Relaxed crystal structures

GeO2 (Pbcn), relaxed in r2SCANh:
{"group": "Pbcn", "cell": {"a": 4.295, "b": 5.305, "c": 4.753}, "sites": [["Ge", "4c", 0, 0.1578, 0.25], ["O", "8d", 0.2316, 0.1137, 0.5796]]}

PdGe15O32 (C2), relaxed in r2SCANh:
{"group": "I2", "cell": {"a": 8.601, "b": 10.639, "c": 9.553, "beta": 90.04}, "sites": [["Pd", "2a", 0, 0.0739, 0], ["Ge", "2a", 0, 0.5785, 0], ["Ge", "2b", 0.5, 0.0786, 0], ["Ge", "2b", 0.5, 0.5792, 0], ["Ge", "4c", 0.2515, 0.1722, 0.2505], ["Ge", "4c", 0.7487, 0.1712, 0.2515], ["Ge", "4c", -0.0001, 0.4211, 0.2496], ["Ge", "4c", 0.0017, 0.9206, 0.2536], ["Ge", "4c", 0.2492, 0.3283, -0.0012], ["Ge", "4c", 0.2525, 0.8276, 0.0011], ["O", "4c", 0.1204, 0.0538, 0.1727], ["O", "4c", 0.615, 0.0571, 0.1651], ["O", "4c", 0.1152, 0.5572, 0.1644], ["O", "4c", 0.1155, 0.0572, 0.664], ["O", "4c", 0.1361, 0.1987, 0.9085], ["O", "4c", 0.6355, 0.1923, 0.9155], ["O", "4c", 0.1343, 0.6932, 0.9156], ["O", "4c", 0.134, 0.1933, 0.4149], ["O", "4c", 0.1188, 0.9405, 0.9105], ["O", "4c", 0.6154, 0.9429, 0.9146], ["O", "4c", 0.1158, 0.4438, 0.9145], ["O", "4c", 0.1167, 0.9427, 0.4169], ["O", "4c", 0.1347, 0.3067, 0.1646], ["O", "4c", 0.6322, 0.3071, 0.1651], ["O", "4c", 0.1342, 0.8068, 0.1645], ["O", "4c", 0.1347, 0.3076, 0.6638]]}

Ge15OsO32 (C2), relaxed in r2SCANh:
{"group": "I2", "cell": {"a": 8.609, "b": 10.645, "c": 9.582, "beta": 90.12}, "sites": [["Os", "2a", 0, 0.075, 0], ["Ge", "2a", 0, 0.5776, 0], ["Ge", "2b", 0.5, 0.0787, 0], ["Ge", "2b", 0.5, 0.5796, 0], ["Ge", "4c", 0.2514, 0.1724, 0.2519], ["Ge", "4c", 0.7475, 0.1716, 0.2525], ["Ge", "4c", 0.0002, 0.421, 0.2495], ["Ge", "4c", 0.0027, 0.9199, 0.2546], ["Ge", "4c", 0.2506, 0.3281, -0.0015], ["Ge", "4c", 0.2529, 0.8276, -0.0002], ["O", "4c", 0.1201, 0.0555, 0.175], ["O", "4c", 0.6153, 0.0567, 0.1651], ["O", "4c", 0.1145, 0.5572, 0.1639], ["O", "4c", 0.1152, 0.0573, 0.6641], ["O", "4c", 0.1394, 0.1969, 0.9087], ["O", "4c", 0.6353, 0.1923, 0.9148], ["O", "4c", 0.1341, 0.6927, 0.9157], ["O", "4c", 0.1341, 0.1937, 0.416], ["O", "4c", 0.1177, 0.9393, 0.9103], ["O", "4c", 0.6156, 0.9432, 0.9148], ["O", "4c", 0.1159, 0.4428, 0.9145], ["O", "4c", 0.1167, 0.9427, 0.4179], ["O", "4c", 0.1347, 0.3067, 0.1642], ["O", "4c", 0.6311, 0.3068, 0.1651], ["O", "4c", 0.1349, 0.8072, 0.1638], ["O", "4c", 0.1342, 0.3073, 0.6645]]}

Ge15TeO32 (C2), relaxed in r2SCANh:
{"group": "I2", "cell": {"a": 8.725, "b": 10.671, "c": 9.618, "beta": 90.9}, "sites": [["Te", "2a", 0, 0.0884, 0], ["Ge", "2a", 0, 0.5754, 0], ["Ge", "2b", 0.5, 0.0782, 0], ["Ge", "2b", 0.5, 0.5828, 0], ["Ge", "4c", 0.2549, 0.1722, 0.2527], ["Ge", "4c", 0.7391, 0.1724, 0.2586], ["Ge", "4c", -0.0007, 0.4181, 0.2494], ["Ge", "4c", 0.0054, 0.9212, 0.2553], ["Ge", "4c", 0.2573, 0.3298, -0.0059], ["Ge", "4c", 0.2525, 0.8288, 0.0014], ["O", "4c", 0.1281, 0.0491, 0.1804], ["O", "4c", 0.6122, 0.0561, 0.167], ["O", "4c", 0.1129, 0.5559, 0.1635], ["O", "4c", 0.1136, 0.06, 0.6646], ["O", "4c", 0.1576, 0.2041, 0.8961], ["O", "4c", 0.6356, 0.1912, 0.9152], ["O", "4c", 0.1322, 0.6927, 0.9189], ["O", "4c", 0.1354, 0.1942, 0.4144], ["O", "4c", 0.1151, 0.9397, 0.9116], ["O", "4c", 0.6144, 0.9424, 0.9144], ["O", "4c", 0.1164, 0.4427, 0.9142], ["O", "4c", 0.1172, 0.9443, 0.4205], ["O", "4c", 0.1332, 0.3027, 0.1596], ["O", "4c", 0.6221, 0.3098, 0.1681], ["O", "4c", 0.1369, 0.8075, 0.1646], ["O", "4c", 0.1378, 0.3089, 0.6609]]}

PbGe15O32 (C2), relaxed in r2SCANh:
{"group": "I2", "cell": {"a": 8.681, "b": 10.697, "c": 9.593, "beta": 90.6}, "sites": [["Pb", "2a", 0, 0.0905, 0], ["Ge", "2a", 0, 0.5763, 0], ["Ge", "2b", 0.5, 0.0784, 0], ["Ge", "2b", 0.5, 0.5821, 0], ["Ge", "4c", 0.2547, 0.1723, 0.2533], ["Ge", "4c", 0.7421, 0.1724, 0.2561], ["Ge", "4c", -0.0008, 0.4192, 0.2494], ["Ge", "4c", 0.0022, 0.9207, 0.2531], ["Ge", "4c", 0.2565, 0.3313, -0.0028], ["Ge", "4c", 0.2522, 0.8285, -0.0001], ["O", "4c", 0.1274, 0.0515, 0.1808], ["O", "4c", 0.6141, 0.0569, 0.1658], ["O", "4c", 0.1129, 0.5562, 0.1636], ["O", "4c", 0.1146, 0.0593, 0.665], ["O", "4c", 0.1494, 0.206, 0.9013], ["O", "4c", 0.6358, 0.1916, 0.9152], ["O", "4c", 0.133, 0.6919, 0.9174], ["O", "4c", 0.1354, 0.1942, 0.4155], ["O", "4c", 0.1195, 0.9358, 0.908], ["O", "4c", 0.6143, 0.9424, 0.9145], ["O", "4c", 0.1169, 0.4435, 0.9145], ["O", "4c", 0.1155, 0.9441, 0.4185], ["O", "4c", 0.1335, 0.3042, 0.1606], ["O", "4c", 0.6258, 0.3081, 0.1656], ["O", "4c", 0.1363, 0.8074, 0.1646], ["O", "4c", 0.1351, 0.3071, 0.6629]]}

PtGe15O32 (C2), relaxed in r2SCANh:
{"group": "I2", "cell": {"a": 8.601, "b": 10.649, "c": 9.567, "beta": 90.1}, "sites": [["Pt", "2a", 0, 0.074, 0], ["Ge", "2a", 0, 0.5783, 0], ["Ge", "2b", 0.5, 0.0786, 0], ["Ge", "2b", 0.5, 0.5794, 0], ["Ge", "4c", 0.2518, 0.1724, 0.251], ["Ge", "4c", 0.7483, 0.1714, 0.252], ["Ge", "4c", 0, 0.4211, 0.2496], ["Ge", "4c", 0.0018, 0.9201, 0.2547], ["Ge", "4c", 0.2492, 0.3283, -0.0014], ["Ge", "4c", 0.2527, 0.8273, 0.0007], ["O", "4c", 0.1203, 0.0541, 0.1745], ["O", "4c", 0.615, 0.0571, 0.1651], ["O", "4c", 0.115, 0.5573, 0.1643], ["O", "4c", 0.1156, 0.0573, 0.6638], ["O", "4c", 0.1364, 0.1994, 0.9076], ["O", "4c", 0.636, 0.1921, 0.9156], ["O", "4c", 0.1343, 0.693, 0.9156], ["O", "4c", 0.1341, 0.1934, 0.4151], ["O", "4c", 0.1191, 0.9398, 0.9095], ["O", "4c", 0.6155, 0.9429, 0.9147], ["O", "4c", 0.1158, 0.4439, 0.9145], ["O", "4c", 0.1168, 0.9426, 0.4175], ["O", "4c", 0.1348, 0.3068, 0.1645], ["O", "4c", 0.6319, 0.3068, 0.1649], ["O", "4c", 0.1343, 0.807, 0.1644], ["O", "4c", 0.1345, 0.3076, 0.6638]]}

PtGe11O24 (C2/c), relaxed in r2SCANh:
{"group": "C2/c", "cell": {"a": 8.604, "b": 10.662, "c": 14.381, "beta": 90.11}, "sites": [["Pt", "4e", 0, 0.9273, 0.25], ["Ge", "4e", 0, 0.4223, 0.25], ["Ge", "8f", 0.2521, 0.1739, 0.251], ["Ge", "8f", 0.9987, 0.0809, 0.0804], ["Ge", "8f", 0.0002, 0.5791, 0.0835], ["Ge", "8f", 0.2482, 0.3281, 0.0829], ["Ge", "8f", 0.2528, 0.829, 0.0826], ["O", "8f", 0.8798, 0.9466, 0.1337], ["O", "8f", 0.1362, 0.8018, 0.1884], ["O", "8f", 0.1196, 0.0613, 0.1899], ["O", "8f", 0.1158, 0.5571, 0.1933], ["O", "8f", 0.1364, 0.309, 0.194], ["O", "8f", 0.8853, 0.4437, 0.1402], ["O", "8f", 0.3658, 0.1942, 0.1404], ["O", "8f", 0.3681, 0.6935, 0.1399], ["O", "8f", 0.1344, 0.194, 0.0263], ["O", "8f", 0.1349, 0.6923, 0.0263], ["O", "8f", 0.1162, 0.9427, 0.0278], ["O", "8f", 0.1149, 0.4425, 0.026]]}

PdGe11O24 (C2/c), relaxed in r2SCANh:
{"group": "C2/c", "cell": {"a": 8.604, "b": 10.649, "c": 14.353, "beta": 90.03}, "sites": [["Pd", "4e", 0, 0.9275, 0.25], ["Ge", "4e", 0, 0.4223, 0.25], ["Ge", "8f", 0.2522, 0.1739, 0.2512], ["Ge", "8f", 0.9987, 0.0803, 0.0812], ["Ge", "8f", 0.0001, 0.5792, 0.0835], ["Ge", "8f", 0.2485, 0.3282, 0.0831], ["Ge", "8f", 0.2523, 0.8294, 0.0827], ["O", "8f", 0.8797, 0.9468, 0.1349], ["O", "8f", 0.1359, 0.8027, 0.1889], ["O", "8f", 0.1193, 0.0607, 0.1905], ["O", "8f", 0.1156, 0.5573, 0.1932], ["O", "8f", 0.1358, 0.3086, 0.1939], ["O", "8f", 0.8852, 0.4439, 0.1402], ["O", "8f", 0.3656, 0.1941, 0.1404], ["O", "8f", 0.3678, 0.6938, 0.1399], ["O", "8f", 0.1343, 0.1937, 0.0264], ["O", "8f", 0.1348, 0.6924, 0.0263], ["O", "8f", 0.116, 0.943, 0.0274], ["O", "8f", 0.1151, 0.4426, 0.0261]]}

PdGe11O24 (C2), relaxed in r2SCANh:
{"group": "A2", "cell": {"a": 12.904, "b": 10.647, "c": 9.57, "beta": 90}, "sites": [["Pd", "2a", 0, 0.0737, 0], ["Pd", "2b", 0.5, 0.8234, 0.5], ["Ge", "2a", 0, 0.5796, 0], ["Ge", "2b", 0.5, 0.3299, 0.5], ["Ge", "4c", 0.332, 0.0773, 0.0007], ["Ge", "4c", 0.3332, 0.5776, 0.9992], ["Ge", "4c", 0.1675, 0.3281, 0.999], ["Ge", "4c", 0.1673, 0.8268, 0.0009], ["Ge", "4c", 0.167, 0.1725, 0.2508], ["Ge", "4c", 0.4989, 0.1698, 0.254], ["Ge", "4c", 0.8331, 0.1712, 0.2513], ["Ge", "4c", 0.001, 0.9198, 0.2541], ["Ge", "4c", 0.3331, 0.9214, 0.2486], ["Ge", "4c", 0.6671, 0.9224, 0.2491], ["O", "4c", 0.0799, 0.054, 0.1729], ["O", "4c", 0.4101, 0.0572, 0.1634], ["O", "4c", 0.7437, 0.057, 0.1652], ["O", "4c", 0.0774, 0.5567, 0.1638], ["O", "4c", 0.4104, 0.5561, 0.1641], ["O", "4c", 0.7442, 0.5583, 0.1653], ["O", "4c", 0.0907, 0.1987, 0.9087], ["O", "4c", 0.4208, 0.1902, 0.9098], ["O", "4c", 0.7573, 0.192, 0.9159], ["O", "4c", 0.0896, 0.6937, 0.9155], ["O", "4c", 0.4224, 0.6936, 0.9167], ["O", "4c", 0.7558, 0.6923, 0.9149], ["O", "4c", 0.0792, 0.9404, 0.9099], ["O", "4c", 0.41, 0.9436, 0.9154], ["O", "4c", 0.7442, 0.9424, 0.9155], ["O", "4c", 0.0776, 0.4435, 0.9167], ["O", "4c", 0.4096, 0.4487, 0.9087], ["O", "4c", 0.7428, 0.4418, 0.9153], ["O", "4c", 0.0898, 0.3063, 0.1639], ["O", "4c", 0.4197, 0.3036, 0.1727], ["O", "4c", 0.7554, 0.3077, 0.1662], ["O", "4c", 0.0896, 0.8071, 0.1637], ["O", "4c", 0.4231, 0.8071, 0.1639], ["O", "4c", 0.7567, 0.8076, 0.1643]]}

PtGe11O24 (C2), relaxed in r2SCANh:
{"group": "A2", "cell": {"a": 12.899, "b": 10.661, "c": 9.591, "beta": 90}, "sites": [["Pt", "2a", 0, 0.0738, 0], ["Pt", "2b", 0.5, 0.8234, 0.5], ["Ge", "2a", 0, 0.5798, 0], ["Ge", "2b", 0.5, 0.3301, 0.5], ["Ge", "4c", 0.3318, 0.077, -0.0001], ["Ge", "4c", 0.3331, 0.5775, 0.9987], ["Ge", "4c", 0.1678, 0.3281, 0.9985], ["Ge", "4c", 0.1672, 0.8264, 0.0002], ["Ge", "4c", 0.1672, 0.1726, 0.2509], ["Ge", "4c", 0.4988, 0.1692, 0.2553], ["Ge", "4c", 0.8328, 0.1716, 0.2521], ["Ge", "4c", 0.0011, 0.9193, 0.2554], ["Ge", "4c", 0.3329, 0.9219, 0.2478], ["Ge", "4c", 0.6673, 0.9224, 0.249], ["O", "4c", 0.0797, 0.0543, 0.1746], ["O", "4c", 0.4099, 0.0574, 0.163], ["O", "4c", 0.744, 0.0569, 0.1658], ["O", "4c", 0.0775, 0.5568, 0.1633], ["O", "4c", 0.4103, 0.5558, 0.1635], ["O", "4c", 0.7442, 0.5585, 0.1656], ["O", "4c", 0.0909, 0.1995, 0.9075], ["O", "4c", 0.4206, 0.1894, 0.9086], ["O", "4c", 0.7574, 0.1917, 0.9166], ["O", "4c", 0.0896, 0.6937, 0.9155], ["O", "4c", 0.4224, 0.6935, 0.9172], ["O", "4c", 0.7557, 0.6922, 0.9154], ["O", "4c", 0.0793, 0.9397, 0.9087], ["O", "4c", 0.4098, 0.9436, 0.9154], ["O", "4c", 0.7446, 0.9425, 0.9161], ["O", "4c", 0.0777, 0.4434, 0.9172], ["O", "4c", 0.4096, 0.4495, 0.9075], ["O", "4c", 0.7424, 0.4414, 0.9159], ["O", "4c", 0.09, 0.306, 0.1632], ["O", "4c", 0.4198, 0.3038, 0.1743], ["O", "4c", 0.7551, 0.308, 0.1668], ["O", "4c", 0.0897, 0.8073, 0.1634], ["O", "4c", 0.423, 0.8073, 0.1634], ["O", "4c", 0.7566, 0.8073, 0.1646]]}

PdGe11O24 (P1), relaxed in r2SCANh:
{"group": "P1", "cell": {"a": 7.157, "b": 8.352, "c": 11.192, "alpha": 98.77, "beta": 86.1, "gamma": 95.23}, "sites": [["Pd", "1a", -0.0055, 0.0037, -0.0016], ["Pd", "1a", 0.3477, 0.602, 0.4493], ["Ge", "1a", 0.4996, 0.6684, 0.1663], ["Ge", "1a", -0.0012, 0.332, 0.333], ["Ge", "1a", 0.5008, 0.0017, 0.4994], ["Ge", "1a", -0.002, 0.668, 0.6674], ["Ge", "1a", 0.5003, 0.3327, 0.8334], ["Ge", "1a", 0.3438, 0.2725, 0.1154], ["Ge", "1a", 0.8408, 0.9378, 0.2816], ["Ge", "1a", 0.8419, 0.2719, 0.614], ["Ge", "1a", 0.3438, 0.9387, 0.7795], ["Ge", "1a", 0.843, 0.604, 0.948], ["Ge", "1a", 0.0949, 0.2756, 0.8643], ["Ge", "1a", 0.5868, 0.937, 0.0305], ["Ge", "1a", 0.0929, 0.6047, 0.1973], ["Ge", "1a", 0.5948, 0.2703, 0.363], ["Ge", "1a", 0.0937, 0.9389, 0.531], ["Ge", "1a", 0.5931, 0.6035, 0.7], ["Ge", "1a", 0.2481, -0.0006, 0.2508], ["Ge", "1a", 0.7554, 0.6664, 0.4154], ["Ge", "1a", 0.2474, 0.3321, 0.5857], ["Ge", "1a", 0.7477, -0.0003, 0.7482], ["Ge", "1a", 0.2494, 0.668, 0.916], ["Ge", "1a", 0.7487, 0.3372, 0.0835], ["O", "1a", 0.1477, 0.2123, 0.0143], ["O", "1a", 0.6419, 0.8694, 0.1814], ["O", "1a", 0.1315, 0.5333, 0.3471], ["O", "1a", 0.6433, 0.2017, 0.5147], ["O", "1a", 0.1445, 0.8675, 0.6807], ["O", "1a", 0.6431, 0.5335, 0.8488], ["O", "1a", 0.8019, 0.8219, 0.9692], ["O", "1a", 0.3143, 0.4949, 0.1389], ["O", "1a", 0.8129, 0.1606, 0.3037], ["O", "1a", 0.3139, 0.8368, 0.4682], ["O", "1a", 0.8123, 0.4943, 0.6382], ["O", "1a", 0.314, 0.1617, 0.8037], ["O", "1a", 0.0284, 0.9502, 0.1611], ["O", "1a", 0.5405, 0.6234, 0.3186], ["O", "1a", 0.0278, 0.2899, 0.4899], ["O", "1a", 0.5293, 0.9571, 0.6554], ["O", "1a", 0.0279, 0.6256, 0.8236], ["O", "1a", 0.5295, 0.291, 0.9896], ["O", "1a", 0.2108, 0.8904, 0.9186], ["O", "1a", 0.699, 0.5583, 0.0867], ["O", "1a", 0.1975, 0.2234, 0.2525], ["O", "1a", 0.6999, 0.8916, 0.4205], ["O", "1a", 0.1945, 0.5537, 0.5937], ["O", "1a", 0.6991, 0.2242, 0.7529], ["O", "1a", 0.7712, 0.1125, 0.0626], ["O", "1a", 0.2799, 0.7769, 0.2278], ["O", "1a", 0.7775, 0.4428, 0.3941], ["O", "1a", 0.279, 0.1128, 0.5617], ["O", "1a", 0.779, 0.7778, 0.7268], ["O", "1a", 0.2802, 0.4464, 0.8928], ["O", "1a", 0.9514, 0.0729, 0.8446], ["O", "1a", 0.4477, 0.7358, 0.0161], ["O", "1a", 0.9471, 0.4032, 0.1817], ["O", "1a", 0.4494, 0.072, 0.3489], ["O", "1a", 0.951, 0.7369, 0.5163], ["O", "1a", 0.4499, 0.4028, 0.6826], ["O", "1a", 0.3907, 0.0475, 0.1108], ["O", "1a", 0.8938, 0.7141, 0.2773], ["O", "1a", 0.3908, 0.374, 0.4441], ["O", "1a", 0.8932, 0.0475, 0.6108], ["O", "1a", 0.3954, 0.7135, 0.7766], ["O", "1a", 0.8923, 0.3808, 0.9435], ["O", "1a", 0.0634, 0.6483, 0.0412], ["O", "1a", 0.5629, 0.3149, 0.2081], ["O", "1a", 0.0623, 0.9833, 0.3764], ["O", "1a", 0.5711, 0.6515, 0.5433], ["O", "1a", 0.0616, 0.3153, 0.7093], ["O", "1a", 0.5647, 0.983, 0.874]]}

PdGe11O24 (P-1), relaxed in r2SCANh:
{"group": "P-1", "cell": {"a": 12.914, "b": 7.154, "c": 7.157, "alpha": 96.11, "beta": 89.99, "gamma": 90.06}, "sites": [["Pd", "2i", 0.0005, 0.2028, 0.0533], ["Ge", "2i", 0.3342, 0.2026, 0.0467], ["Ge", "2i", 0.6659, 0.2038, 0.0468], ["Ge", "2i", -0.0012, 0.7028, 0.5388], ["Ge", "2i", 0.3348, 0.7024, 0.5473], ["Ge", "2i", 0.6652, 0.7029, 0.5475], ["Ge", "2i", 0.1683, 0.4519, 0.795], ["Ge", "2i", 0.5001, 0.4529, 0.797], ["Ge", "2i", 0.8314, 0.4527, 0.7973], ["Ge", "2i", 0.1695, 0.9536, 0.301], ["Ge", "2i", 0.4999, 0.9534, 0.2968], ["Ge", "2i", 0.8307, 0.9527, 0.2968], ["O", "2i", 0.0811, 0.3511, 0.2462], ["O", "2i", 0.4114, 0.3469, 0.2327], ["O", "2i", 0.7425, 0.3474, 0.2328], ["O", "2i", 0.0791, 0.8437, 0.7243], ["O", "2i", 0.4112, 0.8466, 0.7328], ["O", "2i", 0.7418, 0.8477, 0.7318], ["O", "2i", 0.9159, 0.0139, 0.9007], ["O", "2i", 0.2578, 0.0162, 0.9022], ["O", "2i", 0.589, 0.0176, 0.9032], ["O", "2i", 0.9224, 0.5155, 0.4023], ["O", "2i", 0.2578, 0.5182, 0.4031], ["O", "2i", 0.5885, 0.5172, 0.403], ["O", "2i", 0.0917, 0.2316, 0.835], ["O", "2i", 0.4234, 0.2325, 0.847], ["O", "2i", 0.7556, 0.2324, 0.8476], ["O", "2i", 0.0908, 0.734, 0.3453], ["O", "2i", 0.423, 0.733, 0.3467], ["O", "2i", 0.7538, 0.7325, 0.3488], ["O", "2i", 0.9079, 0.4161, 0.0169], ["O", "2i", 0.2452, 0.4, 0.0176], ["O", "2i", 0.577, 0.4035, 0.0171], ["O", "2i", 0.9092, 0.9045, 0.5163], ["O", "2i", 0.2454, 0.9024, 0.5182], ["O", "2i", 0.5766, 0.9031, 0.5172]]}
